Relaxed structures from a DFT study of Mn substituting for Si at the (011) twin boundary in C54 TiSi2

They can include metastable forms and reference structures, such as a clean host or a free molecule. Learned potentials proposed many of the starting structures, and made any amorphous part.

A bicrystal and its third vector (MnSi127Ti64, net moment 2.6 μB), relaxed in r2SCAN:
192
Lattice="9.5577 5.9227 0.0037 -9.5577 5.9227 -0.0075 0.014 -0.0076 23.9123" pbc="T T T"
Ti -0.639 1.709 -0.003
Ti -4.143 4.67 -0.003
Ti 0.637 4.669 0
Ti 5.415 4.67 0.007
Ti -5.417 7.633 -0.008
Ti -0.64 7.633 0.001
Ti 4.138 7.631 -0.001
Ti 0.637 10.593 0
Si -3.003 2.646 1.148
Si -1.779 5.609 1.15
Si 1.78 2.647 1.156
Si -6.559 5.609 1.151
Si 2.999 5.607 1.155
Si 7.778 5.607 1.161
Si -3.002 8.571 1.154
Si 1.776 8.568 1.154
Si 0.605 0.646 1.993
Si -5.388 3.607 1.986
Si -0.604 3.61 1.991
Si 4.174 3.608 1.994
Si -4.177 6.571 1.992
Si 0.602 6.571 1.995
Si 5.381 6.569 1.992
Si -0.605 9.532 1.994
Ti -1.777 1.57 3.017
Ti -3.003 4.533 3.016
Ti 1.778 4.536 3.032
Ti 6.558 4.534 3.035
Ti -6.558 7.493 3.023
Ti -1.78 7.495 3.026
Ti 2.998 7.494 3.027
Ti 1.775 10.453 3.025
Si 0.593 2.501 3.975
Si -5.371 5.464 3.97
Si -0.594 5.467 3.976
Si 4.189 5.468 3.977
Si -4.191 8.43 3.981
Si 0.583 8.429 3.987
Si 5.366 8.43 3.972
Si -0.586 11.389 3.983
Si -1.787 3.51 5.001
Si 2.994 3.514 5.028
Si -7.775 6.472 5.018
Si -2.995 6.474 5.016
Si 1.786 6.481 5.028
Si 6.566 6.485 5.013
Si -1.788 9.443 5.025
Si 2.986 9.442 5.021
Ti -0.589 1.481 5.967
Ti -4.187 4.437 5.964
Ti 0.6 4.431 5.969
Ti 5.377 4.446 5.985
Ti -5.379 7.39 5.965
Ti -0.6 7.403 5.994
Ti 4.179 7.408 5.97
Ti 0.585 10.356 6.001
Si -2.988 2.409 6.914
Si 1.792 2.389 6.935
Si -1.787 5.333 6.9
Si -6.569 5.354 6.935
Si 2.998 5.358 6.931
Si 7.777 5.382 6.93
Si -3.004 8.317 6.91
Si 1.793 8.317 6.931
Si 0.577 0.447 7.989
Si -5.362 3.41 7.975
Si -0.574 3.413 7.962
Si 4.201 3.403 7.984
Si -4.2 6.373 7.98
Si 0.611 6.368 7.979
Si 5.367 6.403 7.957
Si -0.645 9.35 8.053
Ti -1.776 7.211 8.843
Ti -1.779 1.41 8.908
Ti -2.992 4.346 8.925
Ti 1.797 4.332 8.927
Ti 6.537 4.391 8.883
Ti -6.545 7.302 8.931
Ti 2.994 7.307 8.937
Ti 1.778 10.253 8.93
Si -0.625 11.221 9.946
Si 0.613 2.309 9.965
Si -0.577 5.242 9.965
Si -5.375 5.257 9.963
Si 4.196 5.269 9.952
Si -4.081 8.248 9.987
Si 0.58 8.182 9.984
Si 5.401 8.217 9.968
Mn -1.683 9.115 10.682
Si -1.769 3.265 10.805
Si 3.035 3.268 10.801
Si -7.787 6.22 10.786
Si -2.947 6.238 10.812
Si 1.796 6.204 10.813
Si 6.616 6.185 10.793
Si 3.003 9.185 10.809
Ti -5.393 7.154 11.943
Ti -0.62 1.243 11.961
Ti -4.126 4.199 11.953
Ti 0.657 4.189 11.971
Ti 5.445 4.197 11.966
Ti -0.613 7.076 12.021
Ti 4.159 7.156 11.96
Ti 0.629 10.127 11.955
Si -1.741 9.194 13.04
Si -1.763 3.257 13.113
Si 3.023 3.254 13.113
Si -7.761 6.216 13.104
Si -2.987 6.218 13.124
Si 1.807 6.21 13.127
Si 6.582 6.224 13.109
Si 3.016 9.175 13.116
Si -5.365 5.254 13.948
Si -4.143 8.22 13.946
Si 0.626 2.29 13.96
Si -0.574 5.232 13.985
Si 4.199 5.253 13.958
Si 0.618 8.218 13.964
Si 5.406 8.216 13.952
Si -0.585 11.174 13.967
Ti -1.756 1.37 14.986
Ti -2.978 4.328 14.989
Ti 1.807 4.322 14.995
Ti 6.591 4.326 14.983
Ti -6.535 7.289 14.979
Ti -1.751 7.289 14.988
Ti 3.027 7.294 14.991
Ti 1.804 10.252 14.994
Si 0.613 0.434 15.94
Si -5.343 3.397 15.939
Si -0.564 3.391 15.945
Si 4.22 3.393 15.937
Si -4.164 6.359 15.938
Si 0.621 6.355 15.945
Si 5.397 6.355 15.938
Si -0.565 9.318 15.939
Si -2.967 2.382 16.98
Si 1.814 2.382 16.985
Si -6.538 5.346 16.98
Si -1.761 5.347 16.98
Si 3.019 5.344 16.984
Si 7.795 5.345 16.987
Si -2.963 8.307 16.978
Si 1.814 8.308 16.986
Ti -0.569 1.459 17.936
Ti -4.156 4.424 17.934
Ti 0.624 4.422 17.941
Ti 5.402 4.422 17.943
Ti -5.348 7.386 17.929
Ti -0.569 7.385 17.938
Ti 4.209 7.385 17.937
Ti 0.623 10.347 17.938
Si -1.76 3.502 18.888
Si 3.019 3.501 18.893
Si -7.744 6.464 18.885
Si -2.965 6.465 18.892
Si 1.815 6.463 18.893
Si 6.592 6.462 18.892
Si -1.761 9.426 18.891
Si 3.018 9.425 18.893
Si 0.617 2.49 19.935
Si -5.341 5.452 19.93
Si -0.564 5.452 19.93
Si 4.217 5.452 19.933
Si -4.162 8.414 19.932
Si 0.616 8.414 19.934
Si 5.395 8.413 19.933
Si -0.563 11.374 19.934
Ti -1.751 1.557 20.882
Ti -2.974 4.518 20.882
Ti 1.804 4.518 20.886
Ti 6.584 4.518 20.893
Ti -6.53 7.479 20.878
Ti -1.752 7.481 20.886
Ti 3.028 7.479 20.887
Ti 1.805 10.442 20.887
Si 0.631 0.632 21.921
Si -5.356 3.593 21.916
Si -0.578 3.593 21.917
Si 4.203 3.593 21.919
Si -4.147 6.555 21.92
Si 0.631 6.554 21.92
Si 5.41 6.554 21.92
Si -0.578 9.516 21.92
Si -2.974 2.632 22.754
Si 1.807 2.631 22.759
Si -6.53 5.594 22.755
Si -1.752 5.594 22.754
Si 3.028 5.591 22.759
Si 7.806 5.592 22.766
Si -2.974 8.555 22.759
Si 1.805 8.555 22.758
